Relaxed structures from a DFT study of H at the Σ13 (431)[-111] symmetric tilt grain boundary in fcc Cu

They can include metastable forms and reference structures, such as a clean host or a free molecule. Learned potentials proposed many of the starting structures, and made any amorphous part.

A slab (203 Cu and 1 H atoms), relaxed in r2SCAN with the first 30 atoms held:
204
Lattice="8.2576 5.2632 0 -2.0644 10.5264 0 0 0 36.46" pbc="T T F"
Cu -0.029 3.389 15.951
Cu 2.035 8.652 15.951
Cu 4.101 13.914 15.951
Cu 2.105 2.071 16.213
Cu 4.17 7.334 16.213
Cu 6.234 12.597 16.213
Cu 0.033 5.803 16.358
Cu 6.226 5.803 16.358
Cu 2.098 11.066 16.358
Cu -0.005 1.479 17.526
Cu 4.051 5.285 17.508
Cu 2.059 6.742 17.526
Cu -0.078 10.548 17.508
Cu 6.115 10.548 17.508
Cu 4.125 12.004 17.526
Cu 4.105 2.859 17.551
Cu 1.799 4.215 17.596
Cu -0.025 8.122 17.551
Cu 6.169 8.122 17.551
Cu 3.864 9.479 17.596
Cu 5.928 14.742 17.596
Cu 0.005 5.762 18.693
Cu 6.199 5.762 18.693
Cu 2.071 11.025 18.693
Cu 2.086 2.026 18.859
Cu 4.151 7.29 18.859
Cu 6.215 12.553 18.859
Cu -0.052 3.346 19.14
Cu 2.012 8.609 19.14
Cu 4.077 13.871 19.14
Cu 0.045 10.066 6.511
Cu 6.236 10.08 6.511
H 3.001 3.32 6.681
Cu -0.011 3.396 6.8
Cu 2.079 8.657 6.81
Cu 4.219 13.914 6.811
Cu 2.068 1.968 7.102
Cu 4.135 7.266 7.135
Cu 6.228 12.495 7.107
Cu 0.026 5.817 7.405
Cu 6.202 5.805 7.433
Cu 2.088 11.069 7.408
Cu 2.092 4.397 7.687
Cu 4.139 9.666 7.733
Cu 6.215 14.93 7.735
Cu 4.142 2.998 7.981
Cu 0.006 8.209 8.079
Cu 6.192 8.206 8.069
Cu 0.005 1.539 8.416
Cu 2.069 6.792 8.417
Cu 4.125 12.07 8.405
Cu 4.139 5.41 8.755
Cu -0.005 10.685 8.824
Cu 6.189 10.682 8.828
Cu 6.191 3.986 9.139
Cu 0.023 3.986 9.155
Cu 2.078 9.252 9.17
Cu 2.07 2.578 9.54
Cu 4.136 7.839 9.521
Cu 6.207 13.113 9.523
Cu 2.085 11.707 9.829
Cu 0.025 6.423 9.855
Cu 6.211 6.42 9.851
Cu 2.095 5.006 10.178
Cu 4.144 10.276 10.211
Cu 6.204 15.528 10.219
Cu 4.141 3.588 10.5
Cu 0.013 8.848 10.537
Cu 6.209 8.845 10.532
Cu 0.014 2.167 10.913
Cu 2.082 7.435 10.917
Cu 4.151 12.7 10.908
Cu 4.152 6.019 11.246
Cu 0.025 11.284 11.258
Cu 6.221 11.287 11.255
Cu 0.026 4.594 11.587
Cu 6.212 4.59 11.585
Cu 2.087 9.868 11.59
Cu 2.077 3.19 11.971
Cu 4.139 8.447 11.968
Cu 6.201 13.709 11.982
Cu 0.03 7.029 12.301
Cu 6.22 7.025 12.299
Cu 2.097 12.297 12.29
Cu 0.038 0.353 12.675
Cu 2.104 5.615 12.659
Cu 4.169 10.882 12.669
Cu 4.141 4.177 12.943
Cu 0.011 9.44 12.956
Cu 6.205 9.441 12.954
Cu 0.018 2.779 13.397
Cu 2.082 8.046 13.397
Cu 4.146 13.304 13.401
Cu 2.108 1.387 13.715
Cu 4.169 6.646 13.716
Cu 6.237 11.908 13.72
Cu 0.046 5.196 14.009
Cu 6.238 5.193 14.008
Cu 2.111 10.463 14.009
Cu 2.052 3.802 14.468
Cu 4.116 9.063 14.463
Cu 6.18 14.327 14.472
Cu 0.03 7.643 14.775
Cu 6.223 7.639 14.77
Cu 2.094 12.905 14.771
Cu 0.075 0.947 15.135
Cu 2.138 6.211 15.126
Cu 4.203 11.47 15.132
Cu 4.161 4.747 15.29
Cu 0.034 10.014 15.292
Cu 6.225 10.007 15.295
Cu 4.115 4.694 19.724
Cu -0.014 9.959 19.725
Cu 6.179 9.957 19.724
Cu 0.04 0.892 19.914
Cu 2.105 6.155 19.914
Cu 4.169 11.419 19.915
Cu 0.002 7.592 20.291
Cu 6.196 7.591 20.294
Cu 2.066 12.854 20.292
Cu 2.021 3.752 20.602
Cu 4.086 9.015 20.602
Cu 6.15 14.278 20.602
Cu 0.003 5.144 21.045
Cu 6.197 5.145 21.045
Cu 2.068 10.407 21.046
Cu 2.072 1.326 21.34
Cu 4.136 6.589 21.34
Cu 6.201 11.852 21.339
Cu -0.01 2.722 21.667
Cu 2.054 7.985 21.667
Cu 4.119 13.249 21.667
Cu 4.11 4.128 22.088
Cu -0.019 9.391 22.089
Cu 6.174 9.391 22.089
Cu 0.003 0.3 22.385
Cu 2.068 5.563 22.385
Cu 4.132 10.826 22.385
Cu -0.003 6.975 22.758
Cu 6.19 6.975 22.759
Cu 2.061 12.238 22.758
Cu 2.046 3.131 23.09
Cu 4.11 8.394 23.09
Cu 6.175 13.657 23.09
Cu -0.011 4.541 23.465
Cu 6.183 4.541 23.465
Cu 2.054 9.804 23.465
Cu 4.121 5.967 23.801
Cu -0.008 11.231 23.802
Cu 6.185 11.23 23.802
Cu -0.01 2.12 24.143
Cu 2.055 7.383 24.143
Cu 4.119 12.646 24.143
Cu 4.113 3.532 24.515
Cu -0.016 8.795 24.515
Cu 6.177 8.796 24.515
Cu 2.052 4.954 24.848
Cu 4.116 10.217 24.849
Cu 6.181 15.48 24.848
Cu -0.011 6.368 25.208
Cu 6.182 6.369 25.209
Cu 2.053 11.632 25.208
Cu 2.047 2.519 25.556
Cu 4.111 7.783 25.557
Cu 6.176 13.046 25.556
Cu -0.019 3.936 25.915
Cu 6.174 3.936 25.915
Cu 2.046 9.199 25.915
Cu 4.11 5.359 26.257
Cu -0.019 10.623 26.257
Cu 6.174 10.623 26.258
Cu -0.013 1.516 26.605
Cu 2.052 6.779 26.605
Cu 4.116 12.042 26.605
Cu 4.105 2.93 26.952
Cu -0.024 8.193 26.952
Cu 6.17 8.194 26.953
Cu 2.043 4.34 27.29
Cu 4.108 9.603 27.29
Cu 6.172 14.867 27.29
Cu -0.037 5.763 27.642
Cu 6.156 5.763 27.642
Cu 2.027 11.026 27.642
Cu 2.03 1.887 28.057
Cu 4.095 7.15 28.057
Cu 6.159 12.413 28.056
Cu -0.035 3.299 28.393
Cu 2.029 8.562 28.393
Cu 4.093 13.826 28.392
Cu 4.101 4.743 28.735
Cu -0.027 10.006 28.736
Cu 6.166 10.006 28.736
Cu -0.02 0.908 29.058
Cu 2.045 6.171 29.057
Cu 4.11 11.434 29.058
Cu -0.027 7.586 29.364
Cu 6.166 7.586 29.365
Cu 2.038 12.849 29.364
Cu 2.044 3.753 29.655
Cu 4.109 9.017 29.656
Cu 6.173 14.28 29.656
Cu 0.008 5.158 29.959
Cu 6.202 5.158 29.959
Cu 2.073 10.421 29.959

A slab (203 Cu atoms), relaxed in r2SCAN with the first 30 atoms held:
203
Lattice="8.2576 5.2632 0 -2.0644 10.5264 0 0 0 36.46" pbc="T T F"
Cu -0.029 3.388 15.951
Cu 2.036 8.652 15.951
Cu 4.1 13.915 15.951
Cu 2.105 2.071 16.213
Cu 4.17 7.334 16.213
Cu 6.234 12.598 16.213
Cu 0.033 5.803 16.358
Cu 6.226 5.803 16.358
Cu 2.098 11.066 16.358
Cu -0.005 1.478 17.526
Cu 4.051 5.285 17.508
Cu 2.06 6.742 17.526
Cu -0.078 10.548 17.508
Cu 6.115 10.548 17.508
Cu 4.124 12.005 17.526
Cu 4.104 2.859 17.551
Cu 1.799 4.215 17.596
Cu -0.024 8.122 17.551
Cu 6.169 8.122 17.551
Cu 3.864 9.479 17.596
Cu 5.928 14.742 17.596
Cu 0.006 5.762 18.693
Cu 6.199 5.762 18.693
Cu 2.07 11.025 18.693
Cu 2.086 2.026 18.859
Cu 4.151 7.29 18.859
Cu 6.215 12.553 18.859
Cu -0.052 3.345 19.14
Cu 2.012 8.609 19.14
Cu 4.077 13.872 19.14
Cu 0.048 10.074 6.508
Cu 6.25 10.067 6.507
Cu 0.028 3.398 6.806
Cu 2.081 8.674 6.81
Cu 4.177 13.902 6.83
Cu 2.068 1.965 7.117
Cu 4.136 7.27 7.132
Cu 6.215 12.49 7.103
Cu 0.029 5.82 7.4
Cu 6.194 5.799 7.43
Cu 2.081 11.101 7.402
Cu 2.078 4.392 7.748
Cu 4.141 9.672 7.728
Cu 6.205 14.919 7.726
Cu 4.135 2.982 8.058
Cu 0.002 8.21 8.069
Cu 6.196 8.204 8.063
Cu -0.002 1.534 8.411
Cu 2.072 6.801 8.413
Cu 4.127 12.063 8.415
Cu 4.13 5.391 8.735
Cu -0.005 10.673 8.825
Cu 6.195 10.679 8.824
Cu 0.011 3.987 9.162
Cu 6.193 3.99 9.15
Cu 2.08 9.257 9.167
Cu 2.079 2.584 9.511
Cu 4.136 7.835 9.516
Cu 6.203 13.109 9.523
Cu 6.207 6.421 9.845
Cu 2.089 11.692 9.849
Cu 0.026 6.427 9.85
Cu 2.094 5.016 10.199
Cu 4.147 10.272 10.211
Cu 6.207 15.531 10.213
Cu 4.142 3.59 10.526
Cu 0.013 8.845 10.537
Cu 6.205 8.843 10.531
Cu 0.019 2.167 10.905
Cu 2.083 7.436 10.915
Cu 4.15 12.699 10.91
Cu 4.155 6.019 11.242
Cu 0.025 11.288 11.252
Cu 6.221 11.285 11.258
Cu 0.026 4.595 11.587
Cu 6.216 4.592 11.585
Cu 2.087 9.86 11.595
Cu 2.076 3.187 11.964
Cu 4.139 8.446 11.967
Cu 6.204 13.71 11.979
Cu 0.031 7.028 12.303
Cu 6.224 7.025 12.295
Cu 2.097 12.294 12.297
Cu 0.041 0.353 12.672
Cu 2.105 5.617 12.666
Cu 4.169 10.881 12.671
Cu 4.142 4.179 12.952
Cu 0.013 9.442 12.954
Cu 6.206 9.439 12.954
Cu 0.019 2.778 13.394
Cu 2.083 8.043 13.4
Cu 4.148 13.305 13.4
Cu 2.108 1.386 13.714
Cu 4.172 6.646 13.713
Cu 6.237 11.909 13.72
Cu 0.047 5.195 14.009
Cu 6.24 5.195 14.007
Cu 2.112 10.461 14.012
Cu 2.053 3.8 14.464
Cu 4.117 9.062 14.464
Cu 6.181 14.328 14.471
Cu 0.031 7.642 14.775
Cu 6.224 7.639 14.77
Cu 2.095 12.905 14.772
Cu 0.075 0.948 15.133
Cu 2.139 6.209 15.13
Cu 4.204 11.471 15.133
Cu 4.162 4.749 15.293
Cu 0.033 10.013 15.293
Cu 6.226 10.008 15.294
Cu 4.114 4.693 19.724
Cu -0.014 9.958 19.725
Cu 6.178 9.956 19.724
Cu 0.041 0.892 19.914
Cu 2.105 6.155 19.913
Cu 4.169 11.418 19.914
Cu 0.002 7.591 20.292
Cu 6.195 7.59 20.293
Cu 2.066 12.853 20.293
Cu 2.021 3.751 20.603
Cu 4.085 9.014 20.602
Cu 6.15 14.278 20.602
Cu 0.003 5.144 21.045
Cu 6.197 5.144 21.045
Cu 2.068 10.407 21.045
Cu 2.072 1.325 21.34
Cu 4.136 6.588 21.339
Cu 6.2 11.851 21.339
Cu -0.011 2.721 21.667
Cu 2.054 7.984 21.667
Cu 4.118 13.248 21.667
Cu 4.109 4.127 22.088
Cu -0.019 9.39 22.089
Cu 6.174 9.39 22.088
Cu 0.003 0.298 22.385
Cu 2.067 5.562 22.385
Cu 4.132 10.825 22.385
Cu -0.004 6.974 22.758
Cu 6.19 6.974 22.759
Cu 2.061 12.237 22.758
Cu 2.046 3.129 23.09
Cu 4.11 8.393 23.089
Cu 6.175 13.656 23.089
Cu -0.011 4.54 23.464
Cu 6.182 4.54 23.464
Cu 2.053 9.803 23.465
Cu 4.12 5.966 23.8
Cu -0.009 11.229 23.802
Cu 6.185 11.229 23.801
Cu -0.011 2.119 24.143
Cu 2.054 7.381 24.143
Cu 4.118 12.645 24.143
Cu 4.112 3.531 24.515
Cu -0.017 8.794 24.515
Cu 6.176 8.794 24.515
Cu 2.051 4.952 24.848
Cu 4.115 10.215 24.848
Cu 6.18 15.479 24.848
Cu -0.012 6.367 25.207
Cu 6.181 6.367 25.208
Cu 2.052 11.63 25.208
Cu 2.046 2.518 25.557
Cu 4.11 7.781 25.556
Cu 6.174 13.044 25.556
Cu -0.02 3.935 25.914
Cu 6.173 3.935 25.914
Cu 2.045 9.198 25.914
Cu 4.109 5.358 26.256
Cu -0.02 10.621 26.257
Cu 6.173 10.621 26.257
Cu -0.014 1.514 26.605
Cu 2.051 6.777 26.605
Cu 4.115 12.04 26.605
Cu 4.104 2.929 26.952
Cu -0.025 8.192 26.952
Cu 6.168 8.192 26.952
Cu 2.042 4.339 27.289
Cu 4.107 9.602 27.29
Cu 6.171 14.865 27.289
Cu -0.038 5.761 27.641
Cu 6.155 5.761 27.641
Cu 2.026 11.025 27.642
Cu 2.029 1.885 28.057
Cu 4.093 7.149 28.056
Cu 6.158 12.411 28.056
Cu -0.037 3.297 28.392
Cu 2.028 8.561 28.392
Cu 4.092 13.824 28.391
Cu 4.1 4.741 28.734
Cu -0.029 10.004 28.735
Cu 6.165 10.004 28.735
Cu -0.021 0.906 29.056
Cu 2.044 6.169 29.056
Cu 4.108 11.432 29.057
Cu -0.028 7.584 29.363
Cu 6.165 7.584 29.363
Cu 2.037 12.848 29.364
Cu 2.043 3.752 29.655
Cu 4.107 9.015 29.655
Cu 6.172 14.278 29.654
Cu 0.007 5.157 29.958
Cu 6.2 5.156 29.958
Cu 2.072 10.42 29.959

A slab (204 Cu and 1 H atoms), relaxed in r2SCAN with the first 30 atoms held:
205
Lattice="8.2576 5.2632 0 -2.0644 10.5264 0 0 0 36.46" pbc="T T F"
Cu -0.029 3.389 15.951
Cu 2.035 8.652 15.951
Cu 4.101 13.914 15.951
Cu 2.105 2.071 16.213
Cu 4.17 7.334 16.213
Cu 6.234 12.597 16.213
Cu 0.033 5.803 16.358
Cu 6.226 5.803 16.358
Cu 2.098 11.066 16.358
Cu -0.005 1.479 17.526
Cu 4.051 5.285 17.508
Cu 2.059 6.742 17.526
Cu -0.078 10.548 17.508
Cu 6.115 10.548 17.508
Cu 4.125 12.004 17.526
Cu 4.105 2.859 17.551
Cu 1.799 4.215 17.596
Cu -0.025 8.122 17.551
Cu 6.169 8.122 17.551
Cu 3.864 9.479 17.596
Cu 5.928 14.742 17.596
Cu 0.005 5.762 18.693
Cu 6.199 5.762 18.693
Cu 2.071 11.025 18.693
Cu 2.086 2.026 18.859
Cu 4.151 7.29 18.859
Cu 6.215 12.553 18.859
Cu -0.052 3.346 19.14
Cu 2.012 8.609 19.14
Cu 4.077 13.871 19.14
H 7.155 4.725 6.346
Cu 4.125 4.818 6.495
Cu 0.092 10.084 6.487
Cu 6.246 10.054 6.5
Cu 0.023 3.396 6.802
Cu 2.096 8.664 6.8
Cu 4.129 13.932 6.805
Cu 2.083 1.977 7.102
Cu 4.14 7.243 7.102
Cu 6.202 12.465 7.104
Cu 6.226 5.831 7.33
Cu 0.022 5.818 7.394
Cu 2.101 11.098 7.396
Cu 2.069 4.389 7.739
Cu 4.144 9.663 7.727
Cu 6.209 14.932 7.654
Cu 4.132 2.954 8.073
Cu -0.004 8.216 8.051
Cu 6.194 8.205 8.066
Cu 0.013 1.555 8.425
Cu 2.065 6.803 8.408
Cu 4.129 12.075 8.414
Cu 4.14 5.415 8.811
Cu -0.002 10.677 8.808
Cu 6.191 10.675 8.819
Cu 0.014 3.993 9.163
Cu 6.199 3.983 9.192
Cu 2.083 9.256 9.156
Cu 2.076 2.582 9.524
Cu 4.14 7.846 9.517
Cu 6.2 13.123 9.497
Cu 0.024 6.428 9.842
Cu 6.221 6.417 9.823
Cu 2.084 11.686 9.852
Cu 2.087 5.011 10.209
Cu 4.147 10.275 10.209
Cu 6.211 15.534 10.182
Cu 4.136 3.583 10.54
Cu 0.014 8.847 10.528
Cu 6.205 8.845 10.533
Cu 0.018 2.171 10.915
Cu 2.085 7.436 10.904
Cu 4.149 12.692 10.919
Cu 4.156 6.025 11.249
Cu 6.22 11.294 11.245
Cu 0.022 11.285 11.253
Cu 0.023 4.595 11.59
Cu 6.218 4.599 11.597
Cu 2.084 9.857 11.589
Cu 2.071 3.185 11.978
Cu 4.139 8.449 11.972
Cu 6.204 13.714 11.966
Cu 0.032 7.029 12.293
Cu 6.223 7.028 12.29
Cu 2.093 12.292 12.302
Cu 0.038 0.352 12.661
Cu 2.104 5.619 12.668
Cu 4.166 10.878 12.672
Cu 4.14 4.181 12.955
Cu 0.011 9.441 12.953
Cu 6.206 9.445 12.951
Cu 0.016 2.778 13.402
Cu 2.083 8.041 13.397
Cu 4.147 13.306 13.4
Cu 2.106 1.382 13.718
Cu 4.171 6.647 13.715
Cu 6.236 11.91 13.711
Cu 0.046 5.196 14.008
Cu 6.24 5.198 14.012
Cu 2.109 10.458 14.009
Cu 2.051 3.801 14.467
Cu 4.116 9.063 14.468
Cu 6.181 14.326 14.465
Cu 0.029 7.639 14.768
Cu 6.222 7.641 14.767
Cu 2.094 12.905 14.774
Cu 0.074 0.945 15.129
Cu 2.139 6.21 15.132
Cu 4.204 11.473 15.131
Cu 4.161 4.748 15.294
Cu 0.031 10.009 15.294
Cu 6.226 10.01 15.294
Cu 4.114 4.695 19.724
Cu -0.015 9.958 19.724
Cu 6.179 9.959 19.725
Cu 0.04 0.893 19.913
Cu 2.104 6.156 19.914
Cu 4.169 11.42 19.915
Cu 0.002 7.591 20.292
Cu 6.195 7.592 20.291
Cu 2.066 12.855 20.292
Cu 2.021 3.753 20.602
Cu 4.085 9.016 20.602
Cu 6.149 14.279 20.601
Cu 0.003 5.145 21.045
Cu 6.196 5.145 21.045
Cu 2.068 10.409 21.045
Cu 2.071 1.327 21.339
Cu 4.136 6.59 21.339
Cu 6.2 11.853 21.339
Cu -0.011 2.723 21.667
Cu 2.054 7.987 21.667
Cu 4.118 13.25 21.669
Cu 4.109 4.129 22.089
Cu -0.02 9.392 22.088
Cu 6.174 9.392 22.088
Cu 0.003 0.301 22.384
Cu 2.067 5.564 22.385
Cu 4.131 10.828 22.386
Cu -0.004 6.976 22.758
Cu 6.189 6.976 22.758
Cu 2.06 12.24 22.759
Cu 2.046 3.132 23.09
Cu 4.11 8.396 23.09
Cu 6.174 13.659 23.09
Cu -0.011 4.542 23.464
Cu 6.182 4.543 23.466
Cu 2.053 9.806 23.465
Cu 4.12 5.969 23.801
Cu -0.009 11.232 23.801
Cu 6.184 11.232 23.801
Cu -0.011 2.121 24.143
Cu 2.054 7.384 24.143
Cu 4.118 12.648 24.144
Cu 4.112 3.534 24.515
Cu -0.018 8.797 24.515
Cu 6.176 8.797 24.515
Cu 2.051 4.956 24.849
Cu 4.115 10.219 24.849
Cu 6.179 15.482 24.848
Cu -0.013 6.371 25.208
Cu 6.181 6.371 25.208
Cu 2.051 11.634 25.208
Cu 2.045 2.522 25.557
Cu 4.11 7.785 25.556
Cu 6.174 13.048 25.557
Cu -0.02 3.939 25.915
Cu 6.173 3.939 25.915
Cu 2.044 9.202 25.915
Cu 4.108 5.362 26.257
Cu -0.021 10.625 26.257
Cu 6.173 10.625 26.257
Cu -0.014 1.518 26.605
Cu 2.051 6.781 26.605
Cu 4.115 12.045 26.606
Cu 4.103 2.933 26.953
Cu -0.025 8.196 26.953
Cu 6.168 8.196 26.952
Cu 2.042 4.343 27.29
Cu 4.106 9.606 27.29
Cu 6.171 14.869 27.29
Cu -0.039 5.766 27.642
Cu 6.154 5.765 27.642
Cu 2.025 11.029 27.642
Cu 2.029 1.889 28.057
Cu 4.093 7.152 28.057
Cu 6.157 12.416 28.057
Cu -0.037 3.302 28.393
Cu 2.027 8.565 28.393
Cu 4.092 13.828 28.393
Cu 4.1 4.745 28.736
Cu -0.029 10.009 28.736
Cu 6.164 10.009 28.736
Cu -0.021 0.91 29.058
Cu 2.043 6.173 29.058
Cu 4.107 11.436 29.058
Cu -0.029 7.589 29.365
Cu 6.165 7.588 29.364
Cu 2.036 12.852 29.365
Cu 2.043 3.756 29.656
Cu 4.107 9.019 29.656
Cu 6.171 14.282 29.656
Cu 0.007 5.161 29.959
Cu 6.2 5.161 29.96
Cu 2.07 10.424 29.959
